Relaxed point defects in SiC (P63mc)

Each is one defect in a periodic cell, named by the atoms that it adds and removes. Nearby atoms may have rearranged, and its site needn't be the most stable one. Unless it was free, the lattice is the bulk crystal's, which may come from another functional.

V in place of one Si atom (C48Si47V, charge -1, atomic moments summing to 1.8 μB), relaxed in r2SCAN:
96
Lattice="0 0 10.0762 9.233 5.3307 0 0 10.6613 0" pbc="T T T"
Si 3.08 5.332 0.002
Si 6.158 10.662 0.002
C 1.539 2.669 1.89
C 4.616 2.665 1.886
C 0 5.331 1.887
C 3.077 5.331 1.89
C 6.152 5.329 1.89
C 1.542 7.995 1.89
C 4.617 7.996 1.887
C 7.694 8 1.89
C 3.081 10.659 1.889
C 6.155 10.661 1.89
C 7.69 13.324 1.89
C 0 0 1.985
Si 3.073 1.775 2.514
Si 1.537 4.442 2.517
Si 4.615 4.442 2.517
Si 7.701 4.447 2.526
Si 3.076 7.108 2.517
Si 6.157 7.106 2.515
Si 9.232 7.097 2.527
Si 1.529 9.778 2.527
Si 4.615 9.772 2.517
Si 7.693 9.773 2.517
Si 6.154 12.438 2.517
Si 9.231 12.441 2.515
C 3.075 1.776 4.412
C 1.538 4.448 4.411
C 4.611 4.439 4.41
C 7.685 4.437 4.431
C 3.082 7.105 4.411
C 6.155 7.107 4.413
C 9.232 7.117 4.432
C 1.546 9.768 4.433
C 4.62 9.769 4.411
C 7.694 9.778 4.411
C 6.149 12.436 4.41
C 9.232 12.44 4.413
Si 1.538 2.672 5.038
Si 4.614 2.664 5.038
Si 0 5.334 5.039
Si 3.078 5.331 5.036
Si 6.15 5.327 5.038
Si 1.544 7.994 5.039
Si 4.619 7.995 5.039
Si 7.695 8.002 5.038
Si 3.082 10.657 5.038
Si 6.155 10.661 5.036
Si 7.688 13.325 5.038
Si -0.001 0 5.053
C 1.542 2.677 6.916
C 4.615 2.665 6.925
C 0 5.332 6.926
C 3.078 5.331 6.922
C 6.143 5.327 6.916
C 1.548 7.987 6.917
C 4.618 7.996 6.926
C 7.691 8.009 6.917
C 3.089 10.658 6.916
C 6.155 10.662 6.922
C 7.685 13.318 6.916
C -0.001 0 6.959
Si 1.565 0.904 7.56
Si 0.001 3.552 7.558
Si 3.08 3.557 7.561
Si 6.158 3.555 7.557
Si 1.542 6.216 7.562
Si 4.613 6.219 7.562
Si 7.668 6.235 7.56
Si 0.001 8.854 7.56
Si 3.077 8.886 7.558
Si 6.155 8.889 7.562
Si 4.621 11.55 7.561
Si 7.693 11.547 7.562
C 1.672 0.965 9.401
C 7.561 6.297 9.401
C 0.001 8.731 9.401
C 0.002 3.551 9.453
C 3.096 3.574 9.454
C 6.16 3.556 9.452
C 1.55 6.195 9.454
C 4.594 6.225 9.455
C 3.076 8.887 9.452
C 6.141 8.906 9.454
C 7.688 11.527 9.454
C 4.643 11.555 9.454
V 0.001 0 9.999
Si 1.559 2.672 10.071
Si 4.621 2.668 10.072
Si 0.001 5.325 10.072
Si 6.141 5.344 10.071
Si 1.537 7.976 10.072
Si 4.612 8 10.072
Si 7.676 8.005 10.072
Si 3.094 10.675 10.071
Si 7.698 13.308 10.071

V in place of one Si atom (C48Si47V, charge -3, atomic moments summing to 2.4 μB), loosely relaxed in r2SCAN:
96
Lattice="0 0 10.0762 9.233 5.3307 0 0 10.6613 0" pbc="T T T"
Si 0.005 0.01 0.025
Si 1.538 2.665 0.022
Si 4.624 2.676 0.002
Si 0.005 5.323 0.004
Si 3.091 5.332 0.002
Si 6.168 5.338 0.007
Si 1.54 7.996 0.004
Si 4.62 8.005 0.005
Si 7.706 7.995 0.024
Si 3.073 10.67 0.004
Si 6.155 10.662 0.004
Si 7.704 13.326 0.005
C 1.674 2.744 1.84
C 7.565 8.067 1.84
C 9.23 15.845 1.842
C 0 5.325 1.892
C 6.158 5.332 1.891
C 3.095 5.351 1.885
C 1.547 7.967 1.888
C 4.591 8.002 1.887
C 3.074 10.663 1.892
C 6.135 10.682 1.888
C 4.643 13.331 1.886
C 7.687 13.301 1.887
V 0.007 1.781 2.514
Si 3.084 1.799 2.509
Si 1.561 4.437 2.509
Si 4.619 4.444 2.51
Si 3.078 7.108 2.509
Si 6.157 7.125 2.51
Si 1.52 9.752 2.506
Si 4.609 9.772 2.514
Si 7.666 9.767 2.506
Si 6.155 12.437 2.509
Si 9.229 12.432 2.514
Si 7.71 15.096 2.511
C 3.072 1.776 4.411
C 1.535 4.438 4.411
C 4.61 4.438 4.41
C 3.072 7.106 4.407
C 6.143 7.106 4.413
C 1.53 9.767 4.411
C 4.609 9.77 4.41
C 7.685 9.768 4.411
C 6.151 12.434 4.407
C 9.227 12.433 4.411
C 7.687 15.094 4.413
C 9.223 7.101 4.572
Si 3.069 5.328 5.033
Si 6.159 5.332 5.032
Si 1.534 7.993 5.032
Si 4.612 7.992 5.032
Si 3.067 10.663 5.03
Si 6.151 10.658 5.032
Si 9.23 10.651 5.031
Si 4.611 13.32 5.033
Si 7.689 13.324 5.032
Si 1.517 2.652 5.05
Si 9.222 5.345 5.052
Si 7.702 7.978 5.052
C 1.553 2.673 6.946
C 4.62 2.667 6.919
C 3.081 5.332 6.919
C 6.152 5.329 6.92
C 1.537 7.988 6.92
C 4.607 7.997 6.922
C 7.675 8.007 6.948
C 0 10.638 6.947
C 3.074 10.66 6.919
C 6.148 10.663 6.92
C 9.231 10.658 6.919
C 7.69 13.317 6.922
Si 1.539 6.213 7.549
Si 4.611 11.552 7.549
Si 1.537 0.887 7.564
Si 3.089 3.56 7.563
Si 6.158 3.557 7.556
Si 4.621 6.219 7.556
Si 7.695 6.219 7.558
Si 0.001 8.873 7.565
Si 3.07 8.888 7.555
Si 6.146 8.89 7.565
Si 9.232 8.883 7.564
Si 7.694 11.541 7.555
C 0.009 3.564 9.447
C 3.101 3.566 9.435
C 1.549 6.217 9.447
C 7.696 6.22 9.443
C 0.008 8.871 9.438
C 6.148 8.897 9.438
C 1.552 11.552 9.448
C 4.62 11.559 9.446
C 4.629 6.23 9.45
C 3.078 8.891 9.45
C 7.7 11.547 9.45
C 6.171 14.22 9.45

V in place of one Si atom (C48Si47V, charge -2, atomic moments summing to 2.2 μB), loosely relaxed in r2SCAN:
96
Lattice="0 0 10.0762 9.233 5.3307 0 0 10.6613 0" pbc="T T T"
Si 3.079 5.332 0.003
Si 6.157 10.662 0.003
C 1.542 2.674 1.892
C 4.616 2.665 1.885
C 0.003 5.332 1.888
C 3.079 5.332 1.892
C 6.151 5.333 1.89
C 1.544 7.996 1.891
C 4.619 7.998 1.888
C 7.696 8.001 1.89
C 3.086 10.66 1.892
C 6.157 10.662 1.892
C 7.694 13.321 1.891
C 0.014 0.007 2.006
Si 0.005 1.759 2.524
Si 3.071 1.774 2.513
Si 1.54 4.442 2.512
Si 4.618 4.446 2.513
Si 7.715 4.454 2.491
Si 3.08 7.106 2.513
Si 6.156 7.103 2.513
Si 1.526 9.786 2.527
Si 4.617 9.774 2.511
Si 7.694 9.776 2.514
Si 6.159 12.439 2.512
Si 9.229 12.442 2.513
C 3.071 1.773 4.412
C 1.536 4.447 4.41
C 4.608 4.436 4.408
C 7.681 4.435 4.422
C -0.001 7.108 4.412
C 3.082 7.103 4.41
C 6.155 7.107 4.412
C 9.229 7.118 4.435
C 1.546 9.764 4.436
C 4.619 9.768 4.41
C 7.692 9.78 4.41
C 6.146 12.434 4.408
Si 1.533 2.671 5.039
Si 4.61 2.662 5.037
Si -0.001 5.335 5.04
Si 3.077 5.329 5.036
Si 6.152 5.324 5.033
Si 1.545 7.993 5.04
Si 4.62 7.994 5.04
Si 7.695 8.003 5.039
Si 3.08 10.655 5.039
Si 6.154 10.662 5.036
Si 7.686 13.328 5.033
Si 9.228 5.328 5.052
C 1.541 2.679 6.916
C 4.614 2.664 6.923
C 0 5.333 6.927
C 3.079 5.331 6.922
C 6.142 5.326 6.911
C 1.551 7.985 6.916
C 4.618 7.995 6.928
C 7.691 8.012 6.915
C 3.09 10.657 6.917
C 6.156 10.663 6.922
C 7.684 13.318 6.911
C 9.231 5.33 6.961
Si 1.567 0.905 7.569
Si -0.001 3.553 7.562
Si 3.079 3.556 7.566
Si 6.157 3.554 7.557
Si 1.543 6.217 7.567
Si 4.616 6.218 7.571
Si 7.663 6.237 7.566
Si 0 8.849 7.566
Si 3.076 8.884 7.562
Si 6.155 8.889 7.567
Si 4.619 11.55 7.566
Si 7.693 11.55 7.571
C 1.692 0.978 9.399
C 6.15 3.551 9.445
C 7.541 6.308 9.392
C 0 8.707 9.393
C 3.091 3.576 9.456
C 1.55 6.192 9.456
C 4.595 6.219 9.462
C 3.078 8.884 9.455
C 6.137 8.908 9.457
C 9.232 8.885 9.454
C 7.683 11.531 9.462
C 4.642 11.55 9.456
V -0.001 -0.001 9.996
Si 1.554 2.67 10.075
Si 4.618 2.667 10.068
Si 6.167 5.334 10.072
Si 1.533 7.975 10.069
Si 4.612 7.995 10.073
Si 7.675 8 10.069
Si 3.09 10.674 10.074
Si 9.229 10.659 10.072
Si 7.703 13.335 10.074

V in place of one Si atom (C48Si47V, atomic moments summing to 0.9 μB), loosely relaxed in r2SCAN:
96
Lattice="0 0 10.0762 9.233 5.3307 0 0 10.6613 0" pbc="T T T"
Si 1.551 2.691 0.002
Si 0.002 5.333 0.001
Si 3.087 5.335 0.003
Si 1.56 7.975 0.007
Si 7.683 8.024 0.001
Si 6.149 10.664 0.003
Si 7.677 13.305 0.007
C 1.536 2.666 1.889
C 4.615 2.664 1.887
C 0 5.333 1.889
C 3.078 5.33 1.89
C 6.151 5.329 1.886
C 1.544 7.99 1.894
C 4.619 7.994 1.887
C 7.696 7.999 1.889
C 3.08 10.661 1.885
C 6.154 10.661 1.89
C 7.689 13.321 1.895
C 9.23 15.966 1.945
Si 3.074 1.776 2.517
Si 1.537 4.444 2.519
Si 4.613 4.44 2.518
Si 7.679 4.435 2.532
Si 3.082 7.104 2.523
Si 6.156 7.106 2.516
Si 9.231 7.1 2.513
Si 1.55 9.765 2.53
Si 4.617 9.77 2.518
Si 7.692 9.775 2.52
Si 6.149 12.435 2.523
Si 9.232 12.438 2.524
C -0.001 1.774 4.413
C 3.076 1.775 4.411
C 1.537 4.445 4.412
C 4.611 4.438 4.411
C 0 7.109 4.418
C 3.08 7.105 4.416
C 6.156 7.105 4.41
C 1.544 9.767 4.427
C 4.621 9.769 4.41
C 7.695 9.776 4.412
C 6.152 12.437 4.416
C 7.687 15.097 4.428
Si 1.538 2.668 5.031
Si 4.614 2.664 5.038
Si 0 5.332 5.04
Si 3.077 5.329 5.038
Si 6.148 5.328 5.034
Si 1.543 7.991 5.043
Si 4.62 7.995 5.038
Si 7.694 7.999 5.03
Si -0.001 10.656 5.04
Si 3.085 10.659 5.034
Si 6.156 10.661 5.038
Si 7.691 13.322 5.044
C 0 0 6.943
C 1.54 2.674 6.915
C 4.616 2.667 6.925
C 0.001 5.334 6.927
C 3.078 5.333 6.924
C 6.148 5.328 6.918
C 1.542 7.995 6.93
C 4.617 7.997 6.926
C 7.694 8.006 6.915
C 3.086 10.66 6.917
C 6.155 10.664 6.924
C 7.693 13.325 6.931
Si 1.558 0.9 7.538
Si 7.677 6.232 7.537
Si 0.002 3.557 7.553
Si 3.08 3.558 7.555
Si 6.155 3.556 7.556
Si 1.543 6.217 7.56
Si 4.616 6.221 7.556
Si 0.002 8.872 7.561
Si 3.081 8.887 7.556
Si 6.156 8.89 7.554
Si 7.694 11.547 7.56
Si 4.619 11.552 7.555
C 1.606 0.951 9.409
C 0.002 3.56 9.449
C 3.09 3.57 9.449
C 7.625 6.286 9.41
C 0.003 8.775 9.443
C 6.147 8.903 9.448
C 6.157 3.559 9.451
C 1.55 6.205 9.454
C 4.614 6.225 9.451
C 3.082 8.889 9.451
C 7.688 11.533 9.454
C 4.62 11.556 9.451
V 9.229 15.981 10.026
Si 4.616 2.669 10.075
Si 6.151 5.338 10.074
Si 4.619 8 10.075
Si 3.08 10.668 10.074

V in place of one Si atom (C92Si91V, charge +1), relaxed in r2SCAN:
184
Lattice="1.5388 7.996 10.0762 10.7718 7.996 0 -9.233 10.6613 0" pbc="T T T"
Si -1.54 2.696 0.008
Si 1.541 2.697 0.008
Si -3.075 5.338 0.002
Si 0 5.342 -0.001
Si 3.075 5.339 0.001
Si 6.144 5.326 0.001
Si -4.606 7.992 0.001
Si 4.609 7.995 0
Si 7.666 7.982 0.008
Si -6.126 10.647 0.009
Si -3.07 10.658 0.001
Si 6.154 10.663 0.001
Si -4.616 13.326 0.002
Si -1.545 13.321 0.001
Si 1.539 13.323 0
Si 4.624 13.323 0.002
Si -0.027 15.973 0.009
Si 3.103 15.974 0.009
C 1.541 2.669 1.888
C 0.001 5.334 1.888
C 3.076 5.333 1.888
C -4.613 7.995 1.888
C -1.537 7.999 1.886
C 1.539 7.999 1.886
C 4.615 7.997 1.887
C 7.689 7.995 1.888
C -6.15 10.66 1.889
C -3.076 10.66 1.888
C 0.001 10.663 1.885
C 3.08 10.663 1.885
C 6.157 10.661 1.888
C 9.231 10.666 1.888
C -4.618 13.325 1.889
C -1.542 13.324 1.888
C 1.54 13.326 1.887
C 4.621 13.325 1.888
C 7.696 13.329 1.889
C -3.082 15.989 1.889
C -0.004 15.986 1.888
C 3.081 15.986 1.888
C 1.538 18.655 1.896
Si -1.538 4.451 2.523
Si 1.539 4.451 2.522
Si -3.073 7.109 2.52
Si 0.001 7.113 2.516
Si 3.076 7.11 2.516
Si 6.146 7.103 2.522
Si -4.607 9.77 2.524
Si -1.535 9.775 2.517
Si 1.54 9.776 2.514
Si 4.616 9.774 2.517
Si 7.69 9.774 2.522
Si 10.772 9.797 2.519
Si -6.152 12.439 2.522
Si -3.079 12.435 2.52
Si -0.001 12.438 2.517
Si 3.08 12.438 2.517
Si 6.159 12.438 2.52
Si -4.621 15.102 2.521
Si -1.547 15.096 2.523
Si 1.539 15.097 2.521
Si 4.626 15.098 2.523
Si -0.023 17.754 2.519
Si 3.1 17.754 2.52
C 1.539 4.444 4.414
C 0 7.109 4.413
C 3.077 7.109 4.412
C -4.615 9.772 4.414
C -1.539 9.774 4.412
C 1.539 9.774 4.411
C 4.617 9.774 4.412
C 7.693 9.773 4.412
C -6.155 12.438 4.413
C -3.078 12.438 4.413
C -0.001 12.439 4.411
C 3.079 12.439 4.412
C 6.156 12.439 4.414
C 9.233 12.44 4.414
C -4.617 15.103 4.414
C -1.541 15.102 4.414
C 1.538 15.102 4.411
C 4.618 15.103 4.414
C 7.695 15.104 4.415
C -3.079 17.768 4.413
C -0.002 17.768 4.409
C 3.078 17.768 4.409
C 1.538 20.434 4.409
Si -0.001 5.332 5.033
Si -1.54 7.998 5.032
Si 1.539 7.998 5.025
Si 4.616 7.997 5.031
Si -3.077 10.662 5.038
Si 0 10.663 5.03
Si 3.078 10.663 5.03
Si 6.154 10.663 5.037
Si 9.229 10.663 5.037
Si -4.615 13.326 5.038
Si -1.54 13.325 5.038
Si 1.538 13.324 5.036
Si 4.617 13.326 5.038
Si 7.693 13.328 5.038
Si -6.154 15.993 5.033
Si -3.078 15.991 5.038
Si -0.001 15.987 5.036
Si 3.077 15.987 5.036
Si 6.155 15.992 5.039
Si -1.542 18.659 5.036
Si 1.538 18.656 5.033
Si 4.619 18.658 5.037
Si 3.08 21.324 5.036
C 1.539 7.996 6.93
C -3.077 10.662 6.926
C 0 10.664 6.924
C 3.079 10.665 6.924
C 6.156 10.662 6.926
C -4.616 13.327 6.926
C -1.539 13.327 6.926
C 1.539 13.326 6.924
C 4.617 13.327 6.926
C 7.695 13.327 6.927
C 10.77 13.325 6.925
C -6.153 15.99 6.925
C -3.078 15.993 6.926
C -0.001 15.992 6.923
C 3.078 15.992 6.923
C 6.155 15.992 6.926
C 9.231 15.991 6.925
C -4.614 18.657 6.924
C -1.538 18.658 6.924
C 1.539 18.658 6.919
C 4.617 18.658 6.924
C 0 21.323 6.924
C 3.078 21.323 6.924
Si -0.01 8.891 7.529
Si 3.088 8.891 7.529
Si -7.694 16.869 7.531
Si -1.542 11.553 7.556
Si 1.539 11.554 7.552
Si 4.62 11.553 7.555
Si 7.694 11.55 7.557
Si -3.077 14.215 7.557
Si 0 14.216 7.554
Si 3.078 14.216 7.555
Si 6.155 14.216 7.557
Si 9.23 14.214 7.554
Si -4.613 16.879 7.553
Si -1.537 16.881 7.554
Si 1.539 16.881 7.553
Si 4.615 16.881 7.555
Si 7.69 16.883 7.555
Si -3.074 19.548 7.555
Si 0.002 19.546 7.554
Si 3.078 19.544 7.554
Si 6.155 19.546 7.557
Si 1.539 22.207 7.555
Si 4.618 22.207 7.556
C 3.124 8.911 9.433
C 1.539 11.556 9.448
C 0.001 14.219 9.45
C 3.077 14.219 9.45
C 9.227 14.212 9.45
C -4.611 16.877 9.45
C -1.537 16.881 9.449
C 1.539 16.883 9.447
C 4.616 16.883 9.449
C 10.726 16.906 9.434
C 0.001 19.546 9.448
C 3.079 19.547 9.448
C 3.077 24.823 9.435
C -1.541 11.555 9.451
C 4.62 11.555 9.451
C -3.075 14.215 9.451
C 6.153 14.216 9.451
C 7.689 16.881 9.451
C -3.071 19.545 9.452
C 6.158 19.546 9.451
C -1.542 22.209 9.452
C 1.536 22.205 9.45
C 4.62 22.205 9.451
V 1.54 7.997 10.036
Si 0.003 15.995 10.074
Si 3.077 15.996 10.073
Si 1.541 18.658 10.072
Si 4.617 18.658 10.073
